Relaxed point defects in CdZn3Se4 (P-43m)

Each is one defect in a periodic cell, named by the atoms that it adds and removes. Nearby atoms may have rearranged, and its site needn't be the most stable one. Unless it was free, the lattice is the bulk crystal's, which may come from another functional.

One interstitial Zn atom (Cd12Se48Zn37, charge +2), relaxed in r2SCAN:
97
Lattice="5.782 11.5641 5.782 5.782 5.782 -11.5641 -5.782 11.5641 -5.782" pbc="T T T"
Se 1.485 15.813 -13.049
Se 4.304 18.829 -13.04
Zn 2.893 14.432 -11.565
Cd -0.006 17.367 -11.563
Zn 2.901 20.246 -11.394
Se 4.241 10.087 -10.079
Se 1.511 13.077 -10.06
Se -1.505 15.842 -10.063
Se 4.249 15.821 -10.041
Se 1.496 18.841 -10.012
Se 4.301 21.645 -10.015
Zn -0.005 8.689 -8.668
Zn 5.623 8.684 -8.683
Zn 2.855 11.57 -8.668
Zn 0.006 14.463 -8.71
Zn 5.788 14.476 -8.658
Zn 5.777 25.999 -8.675
Zn 2.911 17.349 -8.648
Zn 5.792 20.238 -8.639
Zn 2.894 23.135 -8.631
Se 4.235 7.288 -7.279
Se 1.504 10.06 -7.29
Se 7.278 10.079 -7.268
Se -1.494 13.07 -7.33
Se 4.265 13.083 -7.322
Se 1.526 15.806 -7.304
Se 7.299 15.845 -7.291
Se 4.273 18.86 -7.287
Se 1.517 21.613 -7.279
Se 7.296 21.627 -7.291
Se 4.272 24.65 -7.287
Zn -2.897 14.468 -5.943
Cd 0.124 17.461 -5.892
Zn 2.897 2.907 -5.788
Zn 2.855 8.681 -5.777
Cd 0.006 11.586 -5.79
Zn 2.926 14.47 -5.779
Zn 8.664 14.474 -5.776
Cd 5.79 17.355 -5.774
Zn 2.904 20.24 -5.778
Zn 8.649 20.237 -5.784
Cd 5.778 23.13 -5.785
Cd 5.675 11.677 -5.663
Se 1.506 7.295 -4.271
Se -1.481 10.03 -4.301
Se 4.262 10.024 -4.258
Se -4.3 13.05 -4.303
Se 1.554 13.06 -4.286
Se 7.324 13.083 -4.253
Se 4.287 15.832 -4.266
Se -1.48 15.863 -4.289
Se 7.29 18.874 -4.266
Se 4.274 21.618 -4.274
Se 10.038 15.833 -4.242
Se 1.532 18.865 -4.24
Zn 2.898 5.787 -2.929
Zn 0 8.65 -2.889
Zn 5.785 8.687 -2.858
Zn -2.887 11.393 -2.892
Zn 2.92 11.568 -2.872
Zn -2.884 14.437 -2.895
Zn 0.17 14.455 -2.875
Zn 5.788 14.458 -2.879
Zn 2.934 17.352 -2.889
Zn 8.634 17.356 -2.892
Zn 0.007 20.255 -2.9
Zn 2.893 23.138 -2.931
Se 1.487 4.305 -1.542
Se -1.523 7.298 -1.525
Se 4.243 7.3 -1.518
Se 1.528 10.038 -1.536
Se 4.28 13.078 -1.509
Se 7.293 15.837 -1.51
Se 1.551 15.861 -1.482
Se -1.484 18.894 -1.485
Se 4.279 18.868 -1.511
Se 1.542 21.615 -1.528
Cd -0.012 5.808 -0.013
Zn 2.907 8.694 0.007
Cd 5.793 11.573 0.007
Zn 2.926 14.456 0.01
Cd 5.782 17.349 -0.007
Cd 0.015 17.363 0.013
Zn 2.89 20.217 -0.005
Cd 0.129 11.445 0.125
Se 1.495 7.325 1.495
Se 4.276 10.062 1.515
Se 1.527 13.103 1.526
Se 7.3 13.092 1.507
Se 4.278 15.844 1.511
Se 1.519 18.867 1.517
Zn 2.9 5.943 2.899
Zn 2.893 11.563 2.89
Zn 5.781 14.454 2.867
Zn 2.887 17.338 2.882
Se 4.258 13.103 4.257
Cd 5.658 11.441 5.656

Se in place of one Cd atom (Cd11Se49Zn36, charge +2), relaxed in r2SCAN:
96
Lattice="5.782 11.5641 5.782 5.782 5.782 -11.5641 -5.782 11.5641 -5.782" pbc="T T T"
Se 0.001 17.342 -17.341
Se 1.488 18.84 -15.856
Zn 0.077 14.416 -14.407
Se 1.508 15.842 -13.05
Cd -0.003 11.571 -11.561
Zn -2.862 14.493 -11.576
Zn 2.878 20.223 -11.556
Zn 2.853 8.728 -11.488
Zn 2.898 14.454 -11.544
Cd -0.001 17.359 -11.533
Se 4.278 10.088 -10.058
Se 4.273 15.846 -10.056
Se 4.274 21.604 -10.062
Se 1.51 13.079 -10.05
Se -1.51 15.844 -10.042
Se 1.512 18.862 -10.04
Zn 2.889 11.587 -8.66
Zn -2.853 11.658 -8.715
Zn 0.025 14.484 -8.679
Zn 5.761 14.457 -8.679
Zn 2.892 17.345 -8.678
Zn 5.768 20.229 -8.665
Zn 2.899 23.112 -8.688
Zn 2.846 5.879 -8.633
Zn -0.012 8.711 -8.646
Zn 5.704 8.718 -8.635
Se 4.267 7.305 -7.268
Se 7.294 10.03 -7.316
Se 1.521 10.062 -7.292
Se -1.486 13.086 -7.297
Se 4.272 13.085 -7.288
Se 7.269 15.848 -7.287
Se 1.514 15.851 -7.283
Se 4.256 18.868 -7.29
Se 1.515 21.624 -7.301
Se 7.307 21.602 -7.291
Se 4.272 24.653 -7.318
Zn 8.633 14.422 -5.857
Zn -2.855 14.497 -5.861
Cd 0.004 5.788 -5.785
Zn 2.885 8.703 -5.756
Cd 0.032 11.577 -5.783
Cd 5.793 11.572 -5.789
Zn 2.887 14.46 -5.785
Cd -0.007 17.353 -5.772
Cd 5.748 17.36 -5.777
Zn 2.875 20.241 -5.788
Zn -2.843 8.636 -5.711
Se 1.514 7.297 -4.272
Se -1.485 10.059 -4.276
Se 4.281 10.07 -4.268
Se 1.523 13.08 -4.27
Se 7.324 13.095 -4.277
Se -1.534 15.81 -4.272
Se 4.264 15.841 -4.268
Se 10.061 15.854 -4.271
Se 7.26 18.88 -4.266
Se 4.239 21.63 -4.255
Se 1.508 18.875 -4.244
Zn 0.078 2.943 -2.928
Zn -2.865 5.778 -2.868
Zn 2.904 5.806 -2.892
Zn 0.02 8.672 -2.884
Zn 5.779 8.679 -2.894
Zn -2.848 11.489 -2.85
Zn 2.887 11.564 -2.889
Zn 0.007 14.441 -2.904
Zn 5.777 14.46 -2.909
Zn 2.877 17.329 -2.883
Zn -0.071 20.202 -2.935
Se 1.507 4.305 -1.504
Se -1.515 7.316 -1.516
Se 4.276 7.303 -1.51
Se 1.509 10.064 -1.509
Se -1.534 13.079 -1.534
Se 4.275 13.087 -1.528
Se 1.503 15.821 -1.508
Se 7.309 15.847 -1.543
Se -1.514 18.837 -1.516
Se 4.249 18.87 -1.512
Se 1.513 21.631 -1.508
Cd 0.002 5.838 0.002
Zn 2.885 8.675 -0.02
Cd 0.001 11.581 0.001
Cd 5.787 11.579 -0.034
Zn 2.899 14.446 -0.013
Cd 0.002 17.332 0.002
Se 1.519 7.318 1.518
Se 4.278 10.066 1.486
Se 1.533 13.081 1.533
Se 7.3 13.097 1.477
Se 4.276 15.816 1.525
Se 1.519 18.836 1.517
Zn 2.872 5.775 2.871
Zn 2.853 11.494 2.853
Se 4.29 13.076 4.291

Se in place of one Zn atom (Cd12Se49Zn35, charge +2), relaxed in r2SCAN:
96
Lattice="5.782 11.5641 5.782 5.782 5.782 -11.5641 -5.782 11.5641 -5.782" pbc="T T T"
Se 4.255 13.078 -13.083
Se 1.509 15.814 -13.078
Se 4.275 24.645 -13.063
Zn 2.899 14.451 -11.549
Cd 0.052 17.292 -11.503
Zn 2.962 20.158 -11.481
Se 4.198 10.112 -10.109
Se 1.507 13.07 -10.056
Se 4.275 15.835 -10.06
Se 4.287 21.624 -10.052
Se 7.299 13.1 -10.042
Se -1.528 15.824 -10.048
Se 1.51 18.855 -10.024
Se 5.782 8.661 -8.668
Zn -0.001 14.458 -8.669
Zn 5.782 14.485 -8.668
Zn 2.906 17.324 -8.662
Zn 5.781 20.213 -8.667
Zn 2.896 23.114 -8.665
Zn 5.779 25.983 -8.667
Zn 2.827 11.634 -8.584
Zn 0.003 20.241 -8.638
Se 1.495 10.05 -7.294
Se -1.52 13.067 -7.307
Se 4.269 13.103 -7.289
Se 1.507 15.827 -7.296
Se 7.295 15.844 -7.292
Se 4.259 18.859 -7.295
Se 1.512 21.62 -7.287
Se 7.285 21.625 -7.297
Se 4.259 24.637 -7.292
Se 4.176 7.224 -7.231
Se 7.366 10.112 -7.232
Zn -2.815 14.539 -5.857
Zn 8.595 20.152 -5.857
Cd -0.004 11.585 -5.772
Zn 2.875 14.472 -5.763
Zn 8.651 14.451 -5.791
Cd 5.757 17.342 -5.793
Cd 0.022 17.364 -5.791
Zn 2.881 20.235 -5.782
Cd 5.762 23.127 -5.781
Zn 2.825 8.759 -5.709
Cd 5.725 11.631 -5.719
Se 1.506 7.286 -4.277
Se -1.504 10.037 -4.282
Se -4.174 13.012 -4.341
Se 1.518 13.072 -4.264
Se 7.308 13.078 -4.256
Se -1.493 15.834 -4.27
Se 4.269 15.835 -4.268
Se 10.061 15.808 -4.274
Se 1.519 18.856 -4.266
Se 7.277 18.857 -4.266
Se 4.262 21.617 -4.272
Se 4.276 10.053 -4.249
Zn 8.595 17.255 -2.977
Zn -2.816 17.417 -2.961
Zn 2.899 5.794 -2.891
Zn 0.007 8.673 -2.886
Zn 2.882 11.565 -2.871
Zn 0.029 14.458 -2.885
Zn 5.764 14.45 -2.891
Zn 2.881 17.334 -2.89
Zn 0.005 20.232 -2.908
Zn 5.747 20.235 -2.891
Zn 2.874 23.117 -2.899
Zn -2.809 11.489 -2.817
Se 1.507 4.27 -1.534
Se 4.266 7.293 -1.51
Se 1.51 10.044 -1.511
Se -1.499 13.08 -1.511
Se 4.272 13.069 -1.514
Se 1.516 15.83 -1.504
Se 7.279 15.829 -1.502
Se 4.26 18.851 -1.519
Se 1.517 21.603 -1.511
Cd 0.062 5.85 -0.052
Zn 2.906 8.689 -0.006
Cd 0.024 11.565 0.011
Cd 5.78 11.566 0.001
Zn 2.898 14.445 -0.009
Zn 8.66 14.445 -0.001
Cd 0.021 17.351 -0.001
Cd 5.76 17.35 -0.005
Zn 2.891 20.216 -0.004
Se 4.277 10.049 1.513
Se 1.52 13.084 1.515
Se 7.294 13.072 1.511
Se 4.268 15.829 1.505
Se 1.519 18.856 1.518
Zn 2.885 11.553 2.87
Zn 5.781 14.452 2.859
Zn 2.896 17.334 2.875
Se 4.269 13.078 4.247
Cd 5.729 11.515 5.723

One Zn vacancy (Cd12Se48Zn35, charge -2), relaxed in r2SCAN:
95
Lattice="5.782 11.5641 5.782 5.782 5.782 -11.5641 -5.782 11.5641 -5.782" pbc="T T T"
Cd 0.071 17.425 -17.26
Se 1.488 18.936 -15.744
Zn -0.002 14.49 -14.454
Zn 2.886 11.561 -14.446
Zn 2.852 23.069 -14.368
Se 4.268 13.059 -13.06
Se 1.512 15.861 -13.083
Cd 0.01 11.568 -11.573
Zn 2.87 14.468 -11.582
Cd -0.074 17.424 -11.649
Zn 2.848 20.316 -11.628
Cd 5.775 23.139 -11.561
Zn 2.937 8.75 -11.497
Cd 5.705 11.49 -11.482
Se 1.512 13.081 -10.056
Se -1.501 15.84 -10.069
Se 4.279 15.822 -10.058
Se 1.513 18.856 -10.086
Se 4.276 21.608 -10.051
Se 4.319 9.957 -9.959
Se 7.298 13.044 -10.046
Se 7.294 24.645 -10.046
Zn 2.918 11.486 -8.757
Zn 0.023 8.663 -8.688
Zn 5.785 14.419 -8.672
Zn -0.005 14.453 -8.689
Zn 2.876 17.343 -8.709
Zn 5.779 20.232 -8.673
Zn 2.892 23.127 -8.691
Zn 2.923 5.815 -8.59
Zn 8.704 17.343 -8.638
Se 4.293 7.367 -7.385
Se 7.251 9.961 -7.387
Se 1.493 10.045 -7.293
Se 4.267 13.039 -7.31
Se -1.512 13.077 -7.311
Se 1.518 15.829 -7.301
Se 7.298 15.817 -7.294
Se 4.262 18.842 -7.308
Se 10.056 18.857 -7.26
Se 1.508 21.611 -7.306
Se 7.292 21.601 -7.301
Se 4.264 24.641 -7.304
Cd 5.849 11.485 -5.871
Zn 2.89 2.889 -5.779
Cd 0.005 5.772 -5.779
Zn 2.915 8.578 -5.848
Cd -0.012 11.555 -5.787
Zn 2.91 14.425 -5.809
Zn 8.692 14.463 -5.758
Cd -0.002 17.336 -5.78
Cd 5.794 17.345 -5.783
Zn 2.896 20.233 -5.798
Zn -2.92 14.377 -5.716
Se 1.513 7.273 -4.255
Se -1.503 10.023 -4.262
Se 4.272 10.036 -4.313
Se 1.523 13.064 -4.276
Se 7.284 13.058 -4.291
Se -1.498 15.836 -4.265
Se 4.267 15.821 -4.282
Se 10.052 15.858 -4.268
Se 7.294 18.839 -4.277
Se 1.524 18.854 -4.27
Se 4.269 21.609 -4.281
Zn -2.917 11.611 -2.968
Zn 2.882 5.747 -2.878
Zn 0 8.641 -2.882
Zn 5.78 8.666 -2.931
Zn 2.909 11.526 -2.921
Zn -0.011 14.437 -2.901
Zn 5.784 14.436 -2.911
Zn 2.888 17.323 -2.885
Zn 0.015 20.244 -2.881
Zn 2.888 23.111 -2.88
Zn 0.006 2.896 -2.841
Se 1.515 4.266 -1.47
Se 4.276 7.288 -1.521
Se 1.521 10.036 -1.51
Se -1.501 13.071 -1.509
Se 4.264 13.059 -1.525
Se 1.508 15.821 -1.504
Se 7.276 15.804 -1.516
Se 4.271 18.846 -1.525
Se -1.506 18.874 -1.515
Se 1.503 21.621 -1.492
Zn 2.881 8.637 0.01
Cd 0.003 11.566 -0.007
Cd 5.786 11.564 0
Zn 2.898 14.44 0.001
Zn 2.899 20.232 -0.006
Se 4.271 10.041 1.511
Se 1.527 13.061 1.525
Se 7.291 13.074 1.525
Se 4.27 15.818 1.52

One Cd vacancy (Cd11Se48Zn36, charge -2), relaxed in r2SCAN:
95
Lattice="5.782 11.5641 5.782 5.782 5.782 -11.5641 -5.782 11.5641 -5.782" pbc="T T T"
Se 1.509 15.824 -13.106
Zn 2.867 14.465 -11.586
Cd -0.007 17.335 -11.605
Zn 2.888 20.226 -11.573
Se 4.274 10.032 -10.055
Se 1.508 13.075 -10.05
Se -1.512 15.832 -10.062
Se 4.277 15.821 -10.059
Se 1.507 18.842 -10.054
Se 4.284 21.597 -10.059
Zn 5.854 8.571 -8.777
Zn 5.698 26.094 -8.762
Zn 2.899 11.542 -8.694
Zn -0.025 14.437 -8.659
Zn 5.812 14.47 -8.652
Zn 2.9 17.333 -8.678
Zn -0.001 20.233 -8.673
Zn 5.803 20.228 -8.662
Zn 2.906 23.12 -8.678
Se 4.267 7.29 -7.322
Se 1.506 10.048 -7.297
Se 7.295 10.019 -7.322
Se -1.539 13.069 -7.302
Se 4.272 13.071 -7.305
Se 1.506 15.833 -7.292
Se 7.329 15.827 -7.287
Se 4.271 18.847 -7.287
Se 1.512 21.614 -7.291
Se 7.323 21.591 -7.288
Se 4.27 24.643 -7.303
Zn 8.777 20.138 -5.851
Zn 2.907 8.655 -5.808
Cd -0.038 11.554 -5.794
Cd 5.816 11.56 -5.799
Zn 2.898 14.451 -5.789
Cd -0.013 17.343 -5.753
Cd 5.829 17.348 -5.778
Zn 2.892 20.231 -5.765
Cd 5.78 23.111 -5.795
Zn -2.992 14.352 -5.713
Zn 8.774 14.535 -5.699
Se -4.432 12.909 -4.434
Se 10.217 15.979 -4.428
Se 1.516 7.293 -4.276
Se -1.538 10.041 -4.279
Se 4.276 10.051 -4.28
Se 1.515 13.061 -4.281
Se 7.318 13.076 -4.275
Se -1.535 15.801 -4.275
Se 4.279 15.832 -4.277
Se 7.327 18.849 -4.263
Se 1.512 18.857 -4.251
Se 4.26 21.617 -4.259
Zn -2.986 11.627 -2.992
Zn 8.774 17.253 -2.984
Zn 2.873 5.76 -2.885
Zn -0.021 8.684 -2.917
Zn 2.887 11.55 -2.885
Zn -0.006 14.445 -2.898
Zn 5.803 14.448 -2.897
Zn -2.867 17.344 -2.873
Zn 2.89 17.336 -2.88
Zn 5.792 20.213 -2.917
Zn 0.086 20.317 -2.798
Zn 2.799 23.033 -2.798
Se 1.513 4.249 -1.511
Se -1.516 7.291 -1.519
Se 4.265 7.29 -1.516
Se 1.508 10.038 -1.509
Se -1.532 13.062 -1.536
Se 4.282 13.062 -1.518
Se 1.507 15.815 -1.503
Se 7.31 15.834 -1.528
Se -1.51 18.875 -1.517
Se 4.264 18.861 -1.516
Se 1.357 21.76 -1.353
Zn 2.803 20.311 -0.089
Cd 0 5.765 -0.004
Zn 2.914 8.686 0.024
Cd 0.004 11.59 0.001
Cd 5.791 11.565 0.039
Zn 2.906 14.444 0.011
Zn 8.65 14.432 0.007
Cd 5.774 17.329 -0.008
Cd 0.003 17.376 0
Se 1.519 7.289 1.515
Se 4.281 10.044 1.538
Se 1.542 13.064 1.535
Se 7.303 13.068 1.539
Se 4.282 15.806 1.533
Se 1.515 18.876 1.512
Zn 2.875 17.342 2.865
Zn 3 11.631 2.99
Zn 5.717 14.356 2.991
Se 4.437 12.915 4.433
